Relaxed structures: amorphous Ta0.5Tb0.5O1.71N0.19 on 4H-SiC

The learned potential PET-MAD made the insulator by melting and quenching. DFT then relaxed each cell, the stacks only partly.

A periodic stack with two interfaces, and hydrogen caps where the channel is cut (C120H24N8O64Si120Ta16Tb16), relaxed in r2SCAN:
368
Lattice="9.2284 5.328 0 -9.2284 5.328 0 0 0 44.3725" pbc="T T T"
Si -1.532 2.647 0.024
Si 3.102 5.316 0.012
Si 6.146 5.349 0.041
Si -1.504 7.979 0.004
Si 1.56 7.966 0.01
Si -4.587 2.697 0.078
Si -3.063 5.34 0.105
C -6.141 7.102 0.531
C 0.024 1.777 0.581
C -7.677 4.434 0.587
C -1.521 4.431 0.611
C 1.548 4.449 0.592
C 4.632 4.434 0.639
C -3.046 7.114 0.647
C 0.02 7.106 0.636
C 3.105 7.103 0.627
C -1.533 9.767 0.611
C -3.067 1.788 0.662
C -4.596 4.455 0.693
Si -3.073 1.778 2.535
Si 0.01 1.777 2.486
Si 3.073 1.777 2.467
Si -7.69 4.441 2.499
Si -4.613 4.444 2.547
Si -1.531 4.434 2.512
Si 1.538 4.438 2.482
Si 4.617 4.436 2.52
Si -3.071 7.108 2.528
Si 0.005 7.102 2.513
Si 3.078 7.1 2.519
Si -1.537 9.766 2.507
C -1.538 0.888 3.142
C 1.538 0.888 3.142
C -6.152 3.552 3.142
C -3.076 3.552 3.142
C 0 3.552 3.142
C 3.076 3.552 3.142
C 6.152 3.552 3.142
C -4.614 6.216 3.142
C -1.538 6.216 3.142
C 1.538 6.216 3.142
C 4.614 6.216 3.142
C 0 8.88 3.142
Si -1.538 0.888 5.036
Si 1.538 0.888 5.036
Si -6.152 3.552 5.036
Si -3.076 3.552 5.036
Si 0 3.552 5.036
Si 3.076 3.552 5.036
Si 6.152 3.552 5.036
Si -4.614 6.216 5.036
Si -1.538 6.216 5.036
Si 1.538 6.216 5.036
Si 4.614 6.216 5.036
Si 0 8.88 5.036
C -3.076 1.776 5.666
C 0 1.776 5.666
C 3.076 1.776 5.666
C -7.69 4.44 5.666
C -4.614 4.44 5.666
C -1.538 4.44 5.666
C 1.538 4.44 5.666
C 4.614 4.44 5.666
C 7.69 4.44 5.666
C -3.076 7.104 5.666
C 0 7.104 5.666
C 3.076 7.104 5.666
Si -3.076 1.776 7.554
Si 0 1.776 7.554
Si 3.076 1.776 7.554
Si -7.69 4.44 7.554
Si -4.614 4.44 7.554
Si -1.538 4.44 7.554
Si 1.538 4.44 7.554
Si 4.614 4.44 7.554
Si 7.69 4.44 7.554
Si -3.076 7.104 7.554
Si 0 7.104 7.554
Si 3.076 7.104 7.554
C 0 0 8.178
C -4.614 2.664 8.178
C -1.538 2.664 8.178
C 1.538 2.664 8.178
C 4.614 2.664 8.178
C -6.152 5.328 8.178
C -3.076 5.328 8.178
C 0 5.328 8.178
C 3.076 5.328 8.178
C 6.152 5.328 8.178
C -1.538 7.992 8.178
C 1.538 7.992 8.178
Si 0 0 10.071
Si -4.614 2.664 10.071
Si -1.538 2.664 10.071
Si 1.538 2.664 10.071
Si 4.614 2.664 10.071
Si -6.152 5.328 10.071
Si -3.076 5.328 10.071
Si 0 5.328 10.071
Si 3.076 5.328 10.071
Si 6.152 5.328 10.071
Si -1.538 7.992 10.071
Si 1.538 7.992 10.071
C -3.076 1.776 10.702
C 0 1.776 10.702
C 3.076 1.776 10.702
C -7.69 4.44 10.702
C -4.614 4.44 10.702
C -1.538 4.44 10.702
C 1.538 4.44 10.702
C 4.614 4.44 10.702
C 7.69 4.44 10.702
C -3.076 7.104 10.702
C 0 7.104 10.702
C 3.076 7.104 10.702
H -3.076 1.776 11.772
H 0 1.776 11.772
H 3.076 1.776 11.772
H -7.69 4.44 11.772
H -4.614 4.44 11.772
H -1.538 4.44 11.772
H 1.538 4.44 11.772
H 4.614 4.44 11.772
H 7.69 4.44 11.772
H -3.076 7.104 11.772
H 0 7.104 11.772
H 3.076 7.104 11.772
H -3.076 1.776 15.632
H 0 1.776 15.632
H 3.076 1.776 15.632
H -7.69 4.44 15.632
H -4.614 4.44 15.632
H -1.538 4.44 15.632
H 1.538 4.44 15.632
H 4.614 4.44 15.632
H 7.69 4.44 15.632
H -3.076 7.104 15.632
H 0 7.104 15.632
H 3.076 7.104 15.632
C -3.076 1.776 16.702
C 0 1.776 16.702
C 3.076 1.776 16.702
C -7.69 4.44 16.702
C -4.614 4.44 16.702
C -1.538 4.44 16.702
C 1.538 4.44 16.702
C 4.614 4.44 16.702
C 7.69 4.44 16.702
C -3.076 7.104 16.702
C 0 7.104 16.702
C 3.076 7.104 16.702
Si 0 0 17.333
Si -4.614 2.664 17.333
Si -1.538 2.664 17.333
Si 1.538 2.664 17.333
Si 4.614 2.664 17.333
Si -6.152 5.328 17.333
Si -3.076 5.328 17.333
Si 0 5.328 17.333
Si 3.076 5.328 17.333
Si 6.152 5.328 17.333
Si -1.538 7.992 17.333
Si 1.538 7.992 17.333
C 0 0 19.227
C -4.614 2.664 19.227
C -1.538 2.664 19.227
C 1.538 2.664 19.227
C 4.614 2.664 19.227
C -6.152 5.328 19.227
C -3.076 5.328 19.227
C 0 5.328 19.227
C 3.076 5.328 19.227
C 6.152 5.328 19.227
C -1.538 7.992 19.227
C 1.538 7.992 19.227
Si -3.076 1.776 19.85
Si 0 1.776 19.85
Si 3.076 1.776 19.85
Si -7.69 4.44 19.85
Si -4.614 4.44 19.85
Si -1.538 4.44 19.85
Si 1.538 4.44 19.85
Si 4.614 4.44 19.85
Si 7.69 4.44 19.85
Si -3.076 7.104 19.85
Si 0 7.104 19.85
Si 3.076 7.104 19.85
C -3.076 1.776 21.738
C 0 1.776 21.738
C 3.076 1.776 21.738
C -7.69 4.44 21.738
C -4.614 4.44 21.738
C -1.538 4.44 21.738
C 1.538 4.44 21.738
C 4.614 4.44 21.738
C 7.69 4.44 21.738
C -3.076 7.104 21.738
C 0 7.104 21.738
C 3.076 7.104 21.738
Si -1.538 0.888 22.369
Si 1.538 0.888 22.369
Si -6.152 3.552 22.369
Si -3.076 3.552 22.369
Si 0 3.552 22.369
Si 3.076 3.552 22.369
Si 6.152 3.552 22.369
Si -4.614 6.216 22.369
Si -1.538 6.216 22.369
Si 1.538 6.216 22.369
Si 4.614 6.216 22.369
Si 0 8.88 22.369
C -1.538 0.888 24.262
C 1.538 0.888 24.262
C -6.152 3.552 24.262
C -3.076 3.552 24.262
C 0 3.552 24.262
C 3.076 3.552 24.262
C 6.152 3.552 24.262
C -4.614 6.216 24.262
C -1.538 6.216 24.262
C 1.538 6.216 24.262
C 4.614 6.216 24.262
C 0 8.88 24.262
Si -0.007 1.776 24.864
Si 3.078 1.785 24.888
Si -7.686 4.44 24.895
Si -4.619 4.434 24.889
Si -1.536 4.433 24.913
Si 1.529 4.444 24.891
Si 4.615 4.438 24.869
Si -3.076 7.094 24.895
Si -0.002 7.098 24.9
Si 3.076 7.103 24.909
Si 6.142 7.107 24.912
Si -1.543 9.762 24.882
C -0.029 1.759 26.719
C 4.616 4.433 26.732
C 3.072 1.809 26.786
C -7.687 4.447 26.799
C -4.641 4.434 26.774
C -1.547 4.414 26.832
C 1.508 4.446 26.76
C -3.082 7.068 26.813
C -0.018 7.093 26.791
C 3.062 7.095 26.809
C -1.563 9.751 26.773
C 6.116 7.114 26.854
Si 9.214 5.324 27.336
Si -1.53 2.62 27.415
Si 1.479 2.673 27.353
Si 4.631 2.688 27.375
Si -3.105 5.271 27.422
Si 3.066 5.281 27.378
Si 6.116 5.321 27.387
Si -6.152 5.367 27.385
Si -1.538 7.968 27.38
Si 1.505 7.988 27.429
Si -0.004 5.324 27.488
Si 4.557 8.016 27.476
O 1.334 2.625 28.95
O 3.132 5.162 28.982
O 9.109 5.388 28.959
O -5.978 5.535 29.027
O 1.455 7.957 29.034
O -1.468 2.505 29.1
O 4.785 2.812 29.057
O -3.203 5.074 29.083
O 6.086 5.245 29.052
O -0.074 5.316 29.11
O -1.654 7.982 29.075
O -4.828 2.86 29.165
Ta -2.863 8.946 30.108
Tb 2.693 6.822 30.247
Ta -0.739 1.09 30.443
Tb 2.861 2.535 30.355
Ta -4.834 4.62 30.359
Tb -1.441 4.329 30.471
O 7.514 4.888 31.227
O 0.884 1.302 31.283
O -6.183 3.609 31.353
O -5.412 6.187 31.421
O 2.543 4.411 31.479
O -1.336 2.441 31.691
N -3.357 4.75 31.676
N -3.472 8.123 31.729
O 1.875 6.859 32.395
Ta -3.838 6.305 32.684
Ta 1.795 8.987 32.905
O -0.005 8.627 32.98
Ta 1.922 5.091 33.063
Tb -2.07 9.087 33.384
Tb 0.173 2.005 33.469
N 0.149 4.517 33.475
O -7.683 5.455 33.455
O -2.36 6.824 33.86
O 2.366 3.074 33.996
O 7.321 5.893 34.201
O -4.827 5.911 34.256
O 2.765 8.653 34.431
O 3.107 5.481 34.535
O 5.158 3.554 34.907
O -1.589 3.303 35.226
Ta -0.294 4.818 35.368
Ta 3.415 3.687 35.451
O 0.507 6.579 35.484
Tb -7.057 5.533 35.55
O 0.374 1.44 35.673
Ta -2.181 1.559 35.751
Tb -3.435 6.775 35.827
Tb 2.779 7.142 36.058
O 5.25 7.075 36.189
O -5.68 7.348 36.437
O 0.891 3.989 36.542
O -1.939 8.447 36.541
O -1.485 5.764 36.642
N 1.158 8.852 36.584
O 3.241 4.809 37.118
Ta -0.355 7.629 37.16
O 7.623 6.009 37.3
O 3.539 8.451 37.759
O -3.754 5.701 37.871
O -2.267 3.227 38.035
O 1.284 6.614 37.99
Tb 0.021 2.091 38.108
O -7.296 5.764 38.126
Ta 1.767 9.248 38.389
Ta -3.974 2.503 38.523
Ta 1.815 4.829 38.492
Tb 6.717 4.32 38.598
Ta -2.005 5.319 38.692
Tb -5.419 6.943 38.701
O -0.123 9.167 38.739
O -0.111 4.432 38.996
O 5.334 6.074 38.985
N -1.426 7.091 38.966
O 2.008 2.969 39.12
O 5.062 3.15 39.612
O 2.549 5.368 40.103
O -0.821 1.713 40.177
N -4.426 3.199 40.216
O 2.003 8.507 40.154
O -2.52 5.064 40.488
O 7.374 4.392 40.674
O -4.944 6.148 40.67
Tb -2.929 7.339 41.195
Tb 0.108 8.692 41.293
Tb 3.24 3.527 41.401
Tb -0.215 3.728 41.374
Tb 3.233 7.099 41.417
Ta -4.42 4.581 41.608
Ta 7.682 6.027 41.682
N 1.497 2.838 42.489
N 9.121 5.283 42.59
O -1.566 2.519 42.712
O -5.953 5.044 42.723
O 3.235 5.316 42.744
O -0.101 5.375 42.707
O -1.452 7.912 42.731
O 1.599 7.888 42.739
O -4.421 8.068 42.723
O -4.555 2.848 42.798
O -3.146 5.396 42.815
O 6.157 5.546 42.772
Si 1.542 2.695 44.189
Si -9.216 5.324 44.343
Si -6.12 5.297 44.349
Si 0.013 5.349 44.322
Si -4.568 7.995 44.367

A periodic stack with two interfaces, and hydrogen caps where the channel is cut (C120H24N8O64Si120Ta16Tb16), relaxed in r2SCAN:
368
Lattice="9.2284 5.328 0 -9.2284 5.328 0 0 0 44.5973" pbc="T T T"
Si 0.038 0.025 0.046
Si -1.505 2.657 0.013
Si -3.077 5.277 0.005
Si -1.491 7.974 0.043
Si 1.555 7.943 0.083
C -3.072 1.773 0.562
C 0.042 1.79 0.648
C -4.621 4.415 0.634
C -1.528 4.421 0.632
C 1.565 4.443 0.555
C 4.67 4.405 0.58
C -6.119 7.074 0.571
C -3.048 7.08 0.617
C 3.101 7.071 0.643
C 1.563 9.748 0.616
C 0.024 7.083 0.665
C -1.483 9.759 0.651
Si -3.08 1.778 2.489
Si 0.009 1.783 2.521
Si -7.685 4.437 2.52
Si -4.618 4.434 2.516
Si -1.535 4.436 2.51
Si 1.54 4.44 2.481
Si 4.625 4.43 2.491
Si -6.146 7.096 2.497
Si -3.074 7.102 2.507
Si 0.004 7.098 2.533
Si 3.082 7.095 2.522
Si -1.529 9.766 2.522
C -1.538 0.888 3.142
C 1.538 0.888 3.142
C -6.152 3.552 3.142
C -3.076 3.552 3.142
C 0 3.552 3.142
C 3.076 3.552 3.142
C 6.152 3.552 3.142
C -4.614 6.216 3.142
C -1.538 6.216 3.142
C 1.538 6.216 3.142
C 4.614 6.216 3.142
C 0 8.88 3.142
Si -1.538 0.888 5.036
Si 1.538 0.888 5.036
Si -6.152 3.552 5.036
Si -3.076 3.552 5.036
Si 0 3.552 5.036
Si 3.076 3.552 5.036
Si 6.152 3.552 5.036
Si -4.614 6.216 5.036
Si -1.538 6.216 5.036
Si 1.538 6.216 5.036
Si 4.614 6.216 5.036
Si 0 8.88 5.036
C -3.076 1.776 5.666
C 0 1.776 5.666
C 3.076 1.776 5.666
C -7.69 4.44 5.666
C -4.614 4.44 5.666
C -1.538 4.44 5.666
C 1.538 4.44 5.666
C 4.614 4.44 5.666
C 7.69 4.44 5.666
C -3.076 7.104 5.666
C 0 7.104 5.666
C 3.076 7.104 5.666
Si -3.076 1.776 7.554
Si 0 1.776 7.554
Si 3.076 1.776 7.554
Si -7.69 4.44 7.554
Si -4.614 4.44 7.554
Si -1.538 4.44 7.554
Si 1.538 4.44 7.554
Si 4.614 4.44 7.554
Si 7.69 4.44 7.554
Si -3.076 7.104 7.554
Si 0 7.104 7.554
Si 3.076 7.104 7.554
C 0 0 8.178
C -4.614 2.664 8.178
C -1.538 2.664 8.178
C 1.538 2.664 8.178
C 4.614 2.664 8.178
C -6.152 5.328 8.178
C -3.076 5.328 8.178
C 0 5.328 8.178
C 3.076 5.328 8.178
C 6.152 5.328 8.178
C -1.538 7.992 8.178
C 1.538 7.992 8.178
Si 0 0 10.071
Si -4.614 2.664 10.071
Si -1.538 2.664 10.071
Si 1.538 2.664 10.071
Si 4.614 2.664 10.071
Si -6.152 5.328 10.071
Si -3.076 5.328 10.071
Si 0 5.328 10.071
Si 3.076 5.328 10.071
Si 6.152 5.328 10.071
Si -1.538 7.992 10.071
Si 1.538 7.992 10.071
C -3.076 1.776 10.702
C 0 1.776 10.702
C 3.076 1.776 10.702
C -7.69 4.44 10.702
C -4.614 4.44 10.702
C -1.538 4.44 10.702
C 1.538 4.44 10.702
C 4.614 4.44 10.702
C 7.69 4.44 10.702
C -3.076 7.104 10.702
C 0 7.104 10.702
C 3.076 7.104 10.702
H -3.076 1.776 11.772
H 0 1.776 11.772
H 3.076 1.776 11.772
H -7.69 4.44 11.772
H -4.614 4.44 11.772
H -1.538 4.44 11.772
H 1.538 4.44 11.772
H 4.614 4.44 11.772
H 7.69 4.44 11.772
H -3.076 7.104 11.772
H 0 7.104 11.772
H 3.076 7.104 11.772
H -3.076 1.776 15.632
H 0 1.776 15.632
H 3.076 1.776 15.632
H -7.69 4.44 15.632
H -4.614 4.44 15.632
H -1.538 4.44 15.632
H 1.538 4.44 15.632
H 4.614 4.44 15.632
H 7.69 4.44 15.632
H -3.076 7.104 15.632
H 0 7.104 15.632
H 3.076 7.104 15.632
C -3.076 1.776 16.702
C 0 1.776 16.702
C 3.076 1.776 16.702
C -7.69 4.44 16.702
C -4.614 4.44 16.702
C -1.538 4.44 16.702
C 1.538 4.44 16.702
C 4.614 4.44 16.702
C 7.69 4.44 16.702
C -3.076 7.104 16.702
C 0 7.104 16.702
C 3.076 7.104 16.702
Si 0 0 17.333
Si -4.614 2.664 17.333
Si -1.538 2.664 17.333
Si 1.538 2.664 17.333
Si 4.614 2.664 17.333
Si -6.152 5.328 17.333
Si -3.076 5.328 17.333
Si 0 5.328 17.333
Si 3.076 5.328 17.333
Si 6.152 5.328 17.333
Si -1.538 7.992 17.333
Si 1.538 7.992 17.333
C 0 0 19.227
C -4.614 2.664 19.227
C -1.538 2.664 19.227
C 1.538 2.664 19.227
C 4.614 2.664 19.227
C -6.152 5.328 19.227
C -3.076 5.328 19.227
C 0 5.328 19.227
C 3.076 5.328 19.227
C 6.152 5.328 19.227
C -1.538 7.992 19.227
C 1.538 7.992 19.227
Si -3.076 1.776 19.85
Si 0 1.776 19.85
Si 3.076 1.776 19.85
Si -7.69 4.44 19.85
Si -4.614 4.44 19.85
Si -1.538 4.44 19.85
Si 1.538 4.44 19.85
Si 4.614 4.44 19.85
Si 7.69 4.44 19.85
Si -3.076 7.104 19.85
Si 0 7.104 19.85
Si 3.076 7.104 19.85
C -3.076 1.776 21.738
C 0 1.776 21.738
C 3.076 1.776 21.738
C -7.69 4.44 21.738
C -4.614 4.44 21.738
C -1.538 4.44 21.738
C 1.538 4.44 21.738
C 4.614 4.44 21.738
C 7.69 4.44 21.738
C -3.076 7.104 21.738
C 0 7.104 21.738
C 3.076 7.104 21.738
Si -1.538 0.888 22.368
Si 1.538 0.888 22.368
Si -6.152 3.552 22.368
Si -3.076 3.552 22.368
Si 0 3.552 22.368
Si 3.076 3.552 22.368
Si 6.152 3.552 22.368
Si -4.614 6.216 22.368
Si -1.538 6.216 22.368
Si 1.538 6.216 22.368
Si 4.614 6.216 22.368
Si 0 8.88 22.368
C -1.538 0.888 24.262
C 1.538 0.888 24.262
C -6.152 3.552 24.262
C -3.076 3.552 24.262
C 0 3.552 24.262
C 3.076 3.552 24.262
C 6.152 3.552 24.262
C -4.614 6.216 24.262
C -1.538 6.216 24.262
C 1.538 6.216 24.262
C 4.614 6.216 24.262
C 0 8.88 24.262
Si -0.013 1.775 24.894
Si 3.069 1.775 24.882
Si -7.694 4.442 24.89
Si -1.532 4.439 24.909
Si 1.543 4.442 24.918
Si 4.604 4.434 24.885
Si -4.619 4.452 24.898
Si -3.083 7.115 24.898
Si 0 7.097 24.915
Si 3.073 7.109 24.9
Si 6.141 7.109 24.886
Si -1.538 9.766 24.861
C 7.677 4.437 26.72
C -0.06 1.776 26.797
C 3.022 1.779 26.76
C -1.535 4.442 26.8
C 4.578 4.434 26.761
C -4.633 4.497 26.803
C 1.551 4.453 26.836
C -3.108 7.145 26.786
C -0.011 7.097 26.835
C 3.057 7.144 26.799
C 6.094 7.116 26.771
C 1.51 9.781 26.799
Si 6.122 5.306 27.305
Si -4.644 2.731 27.406
Si -1.617 2.668 27.431
Si 1.482 2.66 27.378
Si 4.545 2.67 27.446
Si 9.172 5.318 27.372
Si -6.198 5.365 27.404
Si -3.045 5.381 27.398
Si 3.112 5.374 27.448
Si -1.561 8.002 27.392
Si 1.519 8.009 27.425
Si 0.001 5.31 27.506
O 1.347 2.505 29.035
N 6.187 5.145 28.993
O -2.947 5.479 28.996
O -1.533 8.137 29.029
O -1.765 2.586 29.059
N 4.169 2.581 29.13
O -4.628 2.908 29.062
O 0.151 5.248 29.13
O -6.336 5.409 29.126
O 3.294 5.585 29.075
O 1.549 8.156 29.108
O -0.115 10.494 29.062
Ta 7.286 4.277 30.204
Ta 2.866 2.06 30.291
Tb -4.31 4.777 30.342
Tb 5.325 6.663 30.363
Ta 1.296 9.653 30.357
Tb 1.717 5.604 30.536
Tb -0.401 2.267 30.638
O 1.261 0.806 31.065
O 5.804 3.465 31.199
O 7.359 5.989 31.207
O -0.177 8.983 31.326
O 2.084 3.494 31.403
O -6.444 4.005 31.523
O 3.797 6.115 31.865
N -5.264 6.444 31.861
O -3.28 3.744 32.007
O -2.458 6.287 32.355
O -0.491 3.689 32.543
O 1.273 6.754 32.476
Ta -3.74 7.647 32.619
Ta -6.127 5.145 33.208
Ta -2.028 4.443 33.311
Tb -0.531 7.715 33.328
Ta 2.994 6.598 33.459
O -2.529 8.802 33.6
Tb 1.509 3.163 33.69
O -7.389 6.233 33.85
O 3.022 8.558 33.991
O 4.321 2.731 34.214
O 2.365 5.054 34.283
O -4.804 5.41 34.603
N -1.313 5.858 34.611
O -2.688 3.327 34.699
O 4.551 6.526 34.655
O 0.445 9.072 34.693
O -0.007 2.789 35.223
Tb 5.601 4.629 35.196
Tb -4.726 3.238 35.716
O 7.602 5.812 35.693
Ta -4.958 7.048 36.055
Ta -0.517 9.638 36.148
Ta -1.482 2.502 36.289
N -1.863 8.358 36.261
Ta -1.589 6.375 36.429
O 4.35 3.546 36.704
O -6.463 6.453 36.818
O -1.731 4.352 36.984
O -3.366 2.012 37.057
N -3.56 6.285 37.124
O 0 6.475 37.433
O 3.283 6.924 37.687
O 0.594 9.71 37.686
O -0.715 2.077 37.911
O -4.992 4.047 37.885
O 1.562 3.344 38.081
Tb 3.191 4.624 38.425
Tb 1.212 1.232 38.471
Tb -0.248 4.404 38.722
Ta 4.876 7.503 38.75
Tb 1.508 7.748 38.741
Ta -3.722 5.235 38.883
O -3.117 3.474 39.467
O -2.017 5.812 39.512
O 5.015 5.783 39.473
O 1.463 5.737 39.635
O 3.567 8.04 40.241
O -4.667 6.037 40.328
N 3.288 3.485 40.515
O -0.93 0.776 40.55
O 1.681 1.106 40.624
O -0.003 3.463 40.69
O -2.624 8.623 40.702
O 1.221 8.878 40.668
Tb 5.098 4.661 41.417
Ta 3.15 1.963 41.531
Tb -0.791 9.457 41.5
Tb -2.497 6.589 41.601
Ta -0.074 1.907 41.742
Tb 1.521 4.849 41.676
Ta 2.843 8.808 41.856
N 1.685 2.618 42.791
O -6.194 5.179 42.842
O 3.294 5.323 42.922
O -0.116 5.434 42.944
O -4.58 7.833 42.857
O 4.278 8.087 42.93
O 0.106 0.184 43.002
O -1.347 2.576 42.976
O -3.191 5.207 43.012
O 6.445 5.243 42.964
O -1.413 7.939 43.019
O 1.614 7.938 43.005
Si 1.584 2.659 44.543
Si -6.132 5.287 44.58
Si -0.024 5.335 44.562
Si 3.15 5.313 44.559
Si 6.237 5.304 44.566
Si -4.563 7.946 44.556
Si 4.592 7.986 44.572
